Relaxed surfaces of CuNiPd4 (P-3m1)

Miller indices refer to the conventional cell with roughly a = 2.7 Å, c = 12.9 Å. A slab's termination, or an adsorbate's site, needn't be the most stable one. Unless it was free, the lattice is the bulk crystal's, which may come from another functional.

A (0001) slab (2 Cu, 2 Ni and 8 Pd atoms), relaxed in RPBE with the first 6 atoms held:
12
Lattice="2.7731 0 0 -1.3865 2.4016 0 0 0 38.2866" pbc="T T F"
Pd 1.387 0.801 5.9
Cu 0 0 8.03
Pd 0 1.601 10.175
Pd 1.387 0.801 12.549
Ni 0 0 14.628
Pd 0 1.601 16.706
Pd 1.387 0.801 19.08
Cu 0 0 21.223
Pd 0 1.601 23.365
Pd 1.387 0.801 25.739
Ni 0 0 27.81
Pd 0 1.601 29.887

A (0001) slab with O added as an adsorbate (14 Cu, 14 Ni, 1 O and 56 Pd atoms, net moment 0.6 μB), relaxed in RPBE with the first 42 atoms held:
85
Lattice="-1.3865 7.2047 0 -6.9327 2.4016 0 0 0 38.2866" pbc="T T F"
Pd -2.773 1.601 5.899
Pd -6.933 4.003 5.899
Pd -4.16 4.003 5.899
Pd -1.387 4.003 5.899
Pd -5.546 6.404 5.899
Pd -2.773 6.404 5.899
Pd -6.933 8.806 5.899
Ni 0 0 7.977
Ni -4.16 2.402 7.977
Ni -1.387 2.402 7.977
Ni -5.546 4.803 7.977
Ni -2.773 4.803 7.977
Ni -6.933 7.205 7.977
Ni -4.16 7.205 7.977
Pd -1.387 0.801 10.047
Pd -5.546 3.202 10.047
Pd -2.773 3.202 10.047
Pd -6.933 5.604 10.047
Pd -4.16 5.604 10.047
Pd -1.387 5.604 10.047
Pd -5.546 8.005 10.047
Pd -2.773 1.601 12.421
Pd -6.933 4.003 12.421
Pd -4.16 4.003 12.421
Pd -1.387 4.003 12.421
Pd -5.546 6.404 12.421
Pd -2.773 6.404 12.421
Pd -6.933 8.806 12.421
Cu 0 0 14.564
Cu -4.16 2.402 14.564
Cu -1.387 2.402 14.564
Cu -5.546 4.803 14.564
Cu -2.773 4.803 14.564
Cu -6.933 7.205 14.564
Cu -4.16 7.205 14.564
Pd -1.387 0.801 16.706
Pd -5.546 3.202 16.706
Pd -2.773 3.202 16.706
Pd -6.933 5.604 16.706
Pd -4.16 5.604 16.706
Pd -1.387 5.604 16.706
Pd -5.546 8.005 16.706
Pd -2.773 1.601 19.084
Pd -6.933 4.003 19.084
Pd -4.16 4.002 19.084
Pd -1.386 4.002 19.085
Pd -5.546 6.404 19.084
Pd -2.773 6.404 19.085
Pd -6.933 8.806 19.085
Ni -4.158 2.402 21.164
Ni -1.387 2.4 21.164
Ni -5.546 4.803 21.166
Ni -2.771 4.804 21.164
Ni -6.934 7.206 21.164
Ni -4.161 7.206 21.164
Ni -1.387 7.203 21.164
Pd -1.387 0.802 23.245
Pd -5.548 3.202 23.244
Pd -2.774 3.201 23.245
Pd -6.932 5.605 23.244
Pd -4.159 5.603 23.244
Pd -1.387 5.604 23.249
Pd -5.545 8.005 23.245
Pd -2.773 1.601 25.628
Pd -6.936 4.003 25.611
Pd -4.158 3.999 25.611
Pd -1.384 4.002 25.618
Pd -5.544 6.407 25.611
Pd -2.775 6.403 25.618
Pd -6.933 8.808 25.618
Cu -0.017 0.018 27.747
Cu -5.546 4.803 27.735
Cu -2.781 4.779 27.747
Cu -6.908 7.21 27.747
Cu -4.164 2.404 27.77
Cu -1.382 2.404 27.77
Cu -4.16 7.199 27.77
Pd -1.387 5.604 29.815
Pd -5.571 3.215 29.863
Pd -6.909 5.618 29.863
Pd -4.159 5.576 29.863
Pd -1.34 0.769 29.971
Pd -2.769 3.258 29.971
Pd -5.597 7.981 29.971
O -2.773 1.601 31.114

A (0001) slab with O added as an adsorbate (14 Cu, 14 Ni, 1 O and 56 Pd atoms, net moment 0.6 μB), relaxed in RPBE with the first 42 atoms held:
85
Lattice="-1.3865 7.2047 0 -6.9327 2.4016 0 0 0 38.2866" pbc="T T F"
Pd -2.773 1.601 5.899
Pd -6.933 4.003 5.899
Pd -4.16 4.003 5.899
Pd -1.387 4.003 5.899
Pd -5.546 6.404 5.899
Pd -2.773 6.404 5.899
Pd -6.933 8.806 5.899
Ni 0 0 7.977
Ni -4.16 2.402 7.977
Ni -1.387 2.402 7.977
Ni -5.546 4.803 7.977
Ni -2.773 4.803 7.977
Ni -6.933 7.205 7.977
Ni -4.16 7.205 7.977
Pd -1.387 0.801 10.047
Pd -5.546 3.202 10.047
Pd -2.773 3.202 10.047
Pd -6.933 5.604 10.047
Pd -4.16 5.604 10.047
Pd -1.387 5.604 10.047
Pd -5.546 8.005 10.047
Pd -2.773 1.601 12.421
Pd -6.933 4.003 12.421
Pd -4.16 4.003 12.421
Pd -1.387 4.003 12.421
Pd -5.546 6.404 12.421
Pd -2.773 6.404 12.421
Pd -6.933 8.806 12.421
Cu 0 0 14.564
Cu -4.16 2.402 14.564
Cu -1.387 2.402 14.564
Cu -5.546 4.803 14.564
Cu -2.773 4.803 14.564
Cu -6.933 7.205 14.564
Cu -4.16 7.205 14.564
Pd -1.387 0.801 16.706
Pd -5.546 3.202 16.706
Pd -2.773 3.202 16.706
Pd -6.933 5.604 16.706
Pd -4.16 5.604 16.706
Pd -1.387 5.604 16.706
Pd -5.546 8.005 16.706
Pd -2.773 1.601 19.079
Pd -6.932 4.003 19.079
Pd -4.16 4.002 19.079
Pd -1.387 4.003 19.079
Pd -5.546 6.404 19.08
Pd -2.773 6.405 19.079
Pd -6.933 8.805 19.079
Ni 0 0 21.16
Ni -4.158 2.4 21.16
Ni -1.386 2.404 21.16
Ni -5.546 4.803 21.16
Ni -2.775 4.802 21.16
Ni -6.932 7.204 21.16
Ni -4.16 7.205 21.16
Pd -1.386 0.801 23.238
Pd -5.546 3.202 23.238
Pd -2.773 3.202 23.241
Pd -6.932 5.603 23.241
Pd -4.159 5.605 23.241
Pd -1.387 5.604 23.238
Pd -5.547 8.005 23.241
Pd -2.777 1.601 25.607
Pd -6.932 3.999 25.614
Pd -4.158 4.006 25.607
Pd -1.385 4 25.607
Pd -5.546 6.404 25.624
Pd -2.771 6.406 25.614
Pd -6.936 8.807 25.614
Cu -4.18 2.417 27.746
Cu -1.389 2.376 27.746
Cu -2.75 4.813 27.746
Cu 0 0 27.77
Cu -5.541 4.771 27.751
Cu -6.963 7.217 27.751
Cu -4.134 7.225 27.751
Pd -2.773 3.202 29.84
Pd -6.934 5.622 29.849
Pd -4.175 5.593 29.849
Pd -5.529 7.997 29.849
Pd -1.44 0.837 29.986
Pd -5.488 3.23 29.986
Pd -1.391 5.539 29.986
O 0 0 31.115

A (0001) slab with O added as an adsorbate (14 Cu, 14 Ni, 1 O and 56 Pd atoms, net moment 1.6 μB), relaxed in RPBE with the first 42 atoms held:
85
Lattice="-1.3865 7.2047 0 -6.9327 2.4016 0 0 0 38.2866" pbc="T T F"
Pd -1.387 0.801 5.9
Pd -5.546 3.202 5.9
Pd -2.773 3.202 5.9
Pd -6.933 5.604 5.9
Pd -4.16 5.604 5.9
Pd -1.387 5.604 5.9
Pd -5.546 8.005 5.9
Cu 0 0 8.03
Cu -4.16 2.402 8.03
Cu -1.387 2.402 8.03
Cu -5.546 4.803 8.03
Cu -2.773 4.803 8.03
Cu -6.933 7.205 8.03
Cu -4.16 7.205 8.03
Pd -2.773 1.601 10.175
Pd -6.933 4.003 10.175
Pd -4.16 4.003 10.175
Pd -1.387 4.003 10.175
Pd -5.546 6.404 10.175
Pd -2.773 6.404 10.175
Pd -6.933 8.806 10.175
Pd -1.387 0.801 12.549
Pd -5.546 3.202 12.549
Pd -2.773 3.202 12.549
Pd -6.933 5.604 12.549
Pd -4.16 5.604 12.549
Pd -1.387 5.604 12.549
Pd -5.546 8.005 12.549
Ni 0 0 14.628
Ni -4.16 2.402 14.628
Ni -1.387 2.402 14.628
Ni -5.546 4.803 14.628
Ni -2.773 4.803 14.628
Ni -6.933 7.205 14.628
Ni -4.16 7.205 14.628
Pd -2.773 1.601 16.706
Pd -6.933 4.003 16.706
Pd -4.16 4.003 16.706
Pd -1.387 4.003 16.706
Pd -5.546 6.404 16.706
Pd -2.773 6.404 16.706
Pd -6.933 8.806 16.706
Pd -1.387 0.801 19.075
Pd -5.546 3.202 19.08
Pd -2.773 3.202 19.08
Pd -6.932 5.604 19.079
Pd -4.159 5.604 19.08
Pd -1.386 5.603 19.079
Pd -5.547 8.005 19.079
Cu -4.161 2.405 21.22
Cu -1.382 2.399 21.216
Cu -5.542 4.803 21.22
Cu -2.776 4.8 21.22
Cu -6.933 7.205 21.219
Cu -4.159 7.21 21.216
Cu -1.391 7.202 21.216
Pd -2.772 1.602 23.356
Pd -6.932 4.002 23.356
Pd -4.16 4.003 23.37
Pd -1.387 4.003 23.359
Pd -5.546 6.404 23.359
Pd -2.774 6.404 23.356
Pd -6.932 8.806 23.359
Pd -1.387 0.801 25.736
Pd -5.545 3.201 25.739
Pd -2.772 3.204 25.739
Pd -6.932 5.602 25.727
Pd -4.162 5.603 25.739
Pd -1.388 5.604 25.727
Pd -5.545 8.006 25.727
Ni -4.104 2.364 27.811
Ni -1.384 2.393 27.807
Ni -5.607 4.774 27.811
Ni -2.768 4.87 27.811
Ni -6.933 7.205 27.787
Ni -4.154 7.211 27.807
Ni -1.395 7.206 27.807
Pd -4.16 4.003 29.811
Pd -1.388 4.022 29.851
Pd -5.562 6.393 29.851
Pd -6.915 8.797 29.851
Pd -2.799 1.619 29.981
Pd -6.904 4.016 29.981
Pd -2.776 6.373 29.981
O -1.387 0.801 31.202

A (0001) slab with OH added as an adsorbate (14 Cu, 1 H, 14 Ni, 1 O and 56 Pd atoms, net moment 0.8 μB), relaxed in RPBE with the first 42 atoms held:
86
Lattice="-1.3865 7.2047 0 -6.9327 2.4016 0 0 0 38.2866" pbc="T T F"
Pd -1.387 0.801 5.9
Pd -5.546 3.202 5.9
Pd -2.773 3.202 5.9
Pd -6.933 5.604 5.9
Pd -4.16 5.604 5.9
Pd -1.387 5.604 5.9
Pd -5.546 8.005 5.9
Cu 0 0 8.03
Cu -4.16 2.402 8.03
Cu -1.387 2.402 8.03
Cu -5.546 4.803 8.03
Cu -2.773 4.803 8.03
Cu -6.933 7.205 8.03
Cu -4.16 7.205 8.03
Pd -2.773 1.601 10.175
Pd -6.933 4.003 10.175
Pd -4.16 4.003 10.175
Pd -1.387 4.003 10.175
Pd -5.546 6.404 10.175
Pd -2.773 6.404 10.175
Pd -6.933 8.806 10.175
Pd -1.387 0.801 12.549
Pd -5.546 3.202 12.549
Pd -2.773 3.202 12.549
Pd -6.933 5.604 12.549
Pd -4.16 5.604 12.549
Pd -1.387 5.604 12.549
Pd -5.546 8.005 12.549
Ni 0 0 14.628
Ni -4.16 2.402 14.628
Ni -1.387 2.402 14.628
Ni -5.546 4.803 14.628
Ni -2.773 4.803 14.628
Ni -6.933 7.205 14.628
Ni -4.16 7.205 14.628
Pd -2.773 1.601 16.706
Pd -6.933 4.003 16.706
Pd -4.16 4.003 16.706
Pd -1.387 4.003 16.706
Pd -5.546 6.404 16.706
Pd -2.773 6.404 16.706
Pd -6.933 8.806 16.706
Pd -1.387 0.786 19.079
Pd -5.547 3.188 19.08
Pd -2.773 3.188 19.079
Pd -6.932 5.589 19.079
Pd -4.159 5.589 19.079
Pd -1.387 5.589 19.08
Pd -5.546 7.991 19.08
Cu -4.16 2.382 21.222
Cu -1.384 2.379 21.22
Cu -5.543 4.779 21.222
Cu -2.774 4.778 21.222
Cu -6.932 7.181 21.221
Cu -4.161 7.179 21.22
Cu -1.389 7.18 21.221
Pd -2.772 1.568 23.357
Pd -6.932 3.97 23.36
Pd -4.158 3.97 23.369
Pd -1.386 3.97 23.362
Pd -5.547 6.37 23.363
Pd -2.774 6.371 23.361
Pd -6.933 8.774 23.361
Pd -1.384 0.758 25.735
Pd -5.537 3.164 25.742
Pd -2.768 3.166 25.741
Pd -6.933 5.563 25.742
Pd -4.169 5.567 25.746
Pd -1.39 5.569 25.735
Pd -5.545 7.971 25.721
Ni -4.103 2.321 27.83
Ni -1.384 2.339 27.811
Ni -6.908 2.398 27.809
Ni -5.599 4.726 27.839
Ni -2.787 4.772 27.795
Ni -6.923 7.182 27.789
Ni -4.182 7.204 27.804
Pd -1.384 3.997 29.837
Pd -2.773 6.344 29.832
Pd -4.173 3.969 29.858
Pd -5.544 6.374 29.86
Pd -6.921 8.772 29.864
Pd -2.762 1.581 29.959
Pd -6.942 3.983 29.963
O -1.388 1.369 31.686
H -1.389 2.204 32.188

A (0001) slab with OH added as an adsorbate (14 Cu, 1 H, 14 Ni, 1 O and 56 Pd atoms, net moment 0.6 μB), relaxed in RPBE with the first 42 atoms held:
86
Lattice="-1.3865 7.2047 0 -6.9327 2.4016 0 0 0 38.2866" pbc="T T F"
Pd -1.387 0.801 5.9
Pd -5.546 3.202 5.9
Pd -2.773 3.202 5.9
Pd -6.933 5.604 5.9
Pd -4.16 5.604 5.9
Pd -1.387 5.604 5.9
Pd -5.546 8.005 5.9
Cu 0 0 8.03
Cu -4.16 2.402 8.03
Cu -1.387 2.402 8.03
Cu -5.546 4.803 8.03
Cu -2.773 4.803 8.03
Cu -6.933 7.205 8.03
Cu -4.16 7.205 8.03
Pd -2.773 1.601 10.175
Pd -6.933 4.003 10.175
Pd -4.16 4.003 10.175
Pd -1.387 4.003 10.175
Pd -5.546 6.404 10.175
Pd -2.773 6.404 10.175
Pd -6.933 8.806 10.175
Pd -1.387 0.801 12.549
Pd -5.546 3.202 12.549
Pd -2.773 3.202 12.549
Pd -6.933 5.604 12.549
Pd -4.16 5.604 12.549
Pd -1.387 5.604 12.549
Pd -5.546 8.005 12.549
Ni 0 0 14.628
Ni -4.16 2.402 14.628
Ni -1.387 2.402 14.628
Ni -5.546 4.803 14.628
Ni -2.773 4.803 14.628
Ni -6.933 7.205 14.628
Ni -4.16 7.205 14.628
Pd -2.773 1.601 16.706
Pd -6.933 4.003 16.706
Pd -4.16 4.003 16.706
Pd -1.387 4.003 16.706
Pd -5.546 6.404 16.706
Pd -2.773 6.404 16.706
Pd -6.933 8.806 16.706
Pd -1.387 0.801 19.078
Pd -5.546 3.202 19.077
Pd -2.773 3.202 19.077
Pd -6.933 5.603 19.077
Pd -4.159 5.604 19.078
Pd -1.386 5.604 19.077
Pd -5.546 8.005 19.078
Cu -0.001 0.001 21.217
Cu -4.16 2.4 21.217
Cu -1.388 2.405 21.218
Cu -5.545 4.804 21.217
Cu -2.77 4.802 21.218
Cu -6.935 7.202 21.218
Cu -4.16 7.205 21.218
Pd -2.772 1.601 23.357
Pd -6.932 4.003 23.354
Pd -4.159 4.002 23.354
Pd -1.387 4.003 23.367
Pd -5.547 6.405 23.357
Pd -2.773 6.403 23.357
Pd -6.934 8.806 23.354
Pd -1.384 0.803 25.726
Pd -5.546 3.202 25.729
Pd -2.768 3.196 25.74
Pd -6.93 5.611 25.74
Pd -4.159 5.6 25.726
Pd -1.394 5.602 25.74
Pd -5.549 8.006 25.726
Ni -6.929 2.406 27.799
Ni -4.165 2.403 27.799
Ni -1.338 2.375 27.823
Ni -5.545 4.797 27.799
Ni -2.82 4.775 27.823
Ni -4.16 7.205 27.785
Ni -6.934 7.26 27.823
Pd -2.77 1.596 29.849
Pd -1.387 4.003 29.848
Pd -5.543 6.409 29.849
Pd -2.779 6.404 29.849
Pd -6.956 4.014 29.906
Pd -4.138 4.017 29.906
Pd -6.931 8.78 29.906
O -5.546 3.202 31.494
H -5.546 3.202 32.465
